Relaxed point defects in In4As3P (Pmm2)

Each is one defect in a periodic cell, named by the atoms that it adds and removes. Nearby atoms may have rearranged, and its site needn't be the most stable one. Unless it was free, the lattice is the bulk crystal's, which may come from another functional.

Na in place of one In atom (As18In23NaP6, charge -2), relaxed in r2SCAN+rVV10:
48
Lattice="0 8.5309 -6.0316 0 8.5309 6.0316 12.7926 0 0" pbc="T T T"
As 2.12 8.572 -4.545
As 6.394 8.564 -4.486
As 10.671 8.578 -4.547
In 2.063 6.389 -3.069
In 10.712 6.395 -3.074
In 6.388 6.351 -3.029
In 2.172 10.74 -3.018
In 6.393 10.744 -3.002
In 10.618 10.748 -3.021
As 4.246 2.185 -1.539
As 8.545 2.189 -1.536
As 0.003 2.252 -1.524
As 4.236 6.345 -1.533
As 8.541 6.348 -1.535
As 12.781 6.292 -1.535
As 8.508 10.663 -1.451
As 12.79 10.701 -1.515
As 4.274 14.932 -1.451
As 12.788 14.9 -1.51
As 4.281 10.66 -1.446
As 8.513 14.934 -1.449
In 12.785 8.467 -0.131
In 4.272 0.058 -0.004
In 8.517 0.061 -0.003
In 4.268 8.471 0.001
In 8.516 8.476 -0.002
In 4.254 4.262 0.103
In 8.531 4.267 0.104
In 4.249 12.797 0.083
In 8.538 12.797 0.082
In 12.79 12.799 0.064
Na 0 4.277 0.256
P 6.393 4.27 1.505
As 2.109 8.485 1.484
As 6.393 8.498 1.546
As 10.671 8.493 1.486
P 2.128 12.793 1.506
P 6.393 12.8 1.506
P 10.658 12.797 1.506
P 2.249 4.258 1.584
P 10.541 4.266 1.58
In 2.166 6.311 3.009
In 6.394 6.321 3.035
In 10.62 6.318 3.007
In 2.069 10.664 2.963
In 6.396 10.715 2.996
In 10.724 10.671 2.969
In 0.001 8.602 5.91

Na in place of one In atom (As18In23NaP6), loosely relaxed in r2SCAN+rVV10:
48
Lattice="0 8.5309 -6.0316 0 8.5309 6.0316 12.7926 0 0" pbc="T T T"
Na 0.457 8.517 -5.36
As 10.458 8.545 -4.663
As 5.862 8.534 -4.351
As 3.214 8.52 -4.227
In 10.641 6.404 -3.157
In 10.631 10.672 -3.15
In 2.303 6.254 -2.968
In 2.276 10.785 -2.985
In 6.394 6.321 -2.924
In 6.395 10.745 -2.929
As 0.031 6.433 -1.636
As 0.02 10.64 -1.622
As 8.485 2.191 -1.533
As 8.581 6.378 -1.506
As 8.573 10.692 -1.499
As 8.499 14.885 -1.536
As 12.765 1.959 -1.367
As 4.31 10.769 -1.361
As 4.326 6.286 -1.335
In 12.754 4.235 -0.1
In 12.757 12.841 -0.096
In 0.012 8.53 -0.049
In 4.248 8.534 0.025
In 8.56 8.531 -0.011
In 8.574 4.272 0.07
In 8.559 12.804 0.069
In 4.273 4.163 0.177
In 4.261 12.865 0.182
P 2.07 4.225 1.444
P 6.443 4.189 1.497
P 10.701 4.32 1.499
As 2.109 8.524 1.524
As 6.413 8.532 1.508
As 10.684 8.534 1.504
P 2.063 12.827 1.457
P 10.689 12.759 1.495
P 6.429 12.877 1.5
In 6.421 6.296 2.917
In 6.419 10.766 2.912
In 1.955 6.283 2.955
In 10.746 6.389 3.048
In 10.726 10.684 3.041
In 1.917 10.752 2.962
As 4.207 10.851 4.327
As 4.224 6.199 4.352
As 0.006 6.579 4.65
In 4.15 8.532 5.4
In 8.312 8.534 5.951

Na in place of one In atom (As18In23NaP6, charge -1, atomic moments summing to 0.5 μB), loosely relaxed in r2SCAN+rVV10:
48
Lattice="0 8.5309 -6.0316 0 8.5309 6.0316 12.7926 0 0" pbc="T T T"
Na 0.461 8.549 -5.776
As 6.463 8.529 -4.551
As 10.767 8.537 -4.593
As 2.657 8.526 -4.163
In 10.615 6.418 -3.096
In 10.601 10.649 -3.095
In 2.132 6.244 -2.958
In 6.398 6.364 -3.036
In 6.396 10.693 -3.033
In 2.101 10.814 -2.974
As 4.298 6.324 -1.452
As 8.521 6.364 -1.498
As 12.745 6.377 -1.521
As 4.276 10.729 -1.474
As 8.513 10.699 -1.493
As 12.732 10.691 -1.516
In 12.748 4.204 -0.038
In 4.242 8.533 -0.022
In 8.536 8.529 -0.018
In 12.788 8.531 -0.024
In 12.758 12.867 -0.031
In 4.28 4.206 0.105
In 8.537 4.247 0.06
In 4.279 12.832 0.102
In 8.535 12.822 0.058
P 2.097 4.254 1.447
P 6.411 4.243 1.513
P 10.659 4.251 1.49
As 2.122 8.529 1.514
As 6.388 8.533 1.503
As 10.656 8.53 1.514
P 2.105 12.809 1.455
P 6.408 12.813 1.512
P 10.658 12.821 1.485
In 2.015 6.309 2.972
In 6.387 6.342 2.981
In 10.709 6.322 2.988
In 2.001 10.748 2.971
In 6.385 10.719 2.988
In 10.692 10.746 2.973
As 4.221 6.338 4.47
As 8.531 6.374 4.491
As 12.75 10.584 4.544
As 4.212 10.708 4.467
As 8.527 10.694 4.495
As 12.77 6.491 4.556
In 4.356 8.524 5.902
In 8.639 8.531 6

Na in place of one In atom (As18In23NaP6, charge +2), relaxed in r2SCAN+rVV10:
48
Lattice="0 8.5309 -6.0316 0 8.5309 6.0316 12.7926 0 0" pbc="T T T"
In 3.882 8.19 -5.658
As 6.298 8.386 -4.519
As 10.596 8.424 -4.494
In 2.36 6.557 -3.507
As 2.14 10.554 -3.27
In 6.411 10.625 -3.159
In 10.694 10.697 -3.159
In 10.741 6.25 -2.986
In 6.44 6.253 -2.993
As 0.261 6.306 -1.728
As 4.166 10.616 -1.681
As 0.125 10.65 -1.669
As 4.213 6.207 -1.595
As 8.554 10.611 -1.586
As 0.028 14.768 -1.555
As 8.585 6.291 -1.509
Na 2.144 12.76 -1.504
As 4.288 14.835 -1.488
As 8.521 14.797 -1.546
In 0.036 8.412 -0.188
In 4.263 8.393 -0.17
In 4.246 4.098 0.031
In 8.525 4.184 0.032
In 0.078 4.253 0.02
In 8.544 8.47 -0.048
In 8.49 12.674 0.032
In 8.427 16.927 -0.03
In 4.444 12.68 0.121
In 12.665 12.695 0.194
P 6.388 4.209 1.449
P 10.703 4.245 1.404
As 6.362 8.477 1.429
As 10.724 8.472 1.424
As 2.144 8.609 1.371
P 2.168 12.721 1.446
P 10.573 12.691 1.547
P 2.155 4.169 1.617
P 6.449 12.621 1.61
In 6.392 6.297 2.932
In 10.651 6.288 2.929
In 2.211 6.539 2.883
In 10.637 10.582 2.998
In 2.204 10.691 3.011
In 6.316 10.505 3.112
As 8.516 10.566 4.544
As 0.038 10.656 4.506
As 4.167 10.374 4.719
In 12.463 8.436 5.785

Na in place of one In atom (As18In23NaP6, charge +1, atomic moments summing to 0.5 μB), relaxed in r2SCAN+rVV10:
48
Lattice="0 8.5309 -6.0316 0 8.5309 6.0316 12.7926 0 0" pbc="T T T"
In 0.254 8.525 -5.808
In 3.947 8.174 -5.731
As 10.681 8.444 -4.568
As 6.34 8.385 -4.539
In 2.323 6.562 -3.544
As 1.971 10.496 -3.413
In 10.634 10.663 -3.174
In 6.363 10.612 -3.138
In 6.413 6.259 -2.991
In 10.711 6.312 -3.026
As 0.228 6.327 -1.749
As 4.127 10.585 -1.695
As 0.067 10.662 -1.694
As 4.181 6.216 -1.598
As 8.518 10.614 -1.579
Na 2.143 12.69 -1.556
As 8.531 14.79 -1.55
As 8.568 6.287 -1.514
As 4.258 14.781 -1.522
As 0.042 14.912 -1.447
In 0.04 8.433 -0.2
In 4.259 8.406 -0.163
In 0.024 4.23 -0.062
In 8.535 8.463 -0.05
In 4.21 4.097 0.036
In 8.51 12.679 0.045
In 8.5 16.928 -0.038
In 8.53 4.195 0.058
In 4.449 12.617 0.101
In 12.664 12.75 0.148
P 6.366 4.198 1.449
P 10.707 4.265 1.434
As 6.361 8.467 1.443
As 10.722 8.467 1.414
As 2.138 8.598 1.384
P 2.166 12.717 1.42
P 2.075 4.143 1.568
P 6.451 12.632 1.61
P 10.596 12.692 1.558
In 6.389 6.284 2.941
In 2.125 6.505 2.889
In 10.714 6.319 2.985
In 10.651 10.566 3.007
In 2.142 10.71 3.02
In 6.32 10.515 3.11
As 0.014 10.571 4.537
As 8.519 10.582 4.546
As 4.153 10.387 4.691
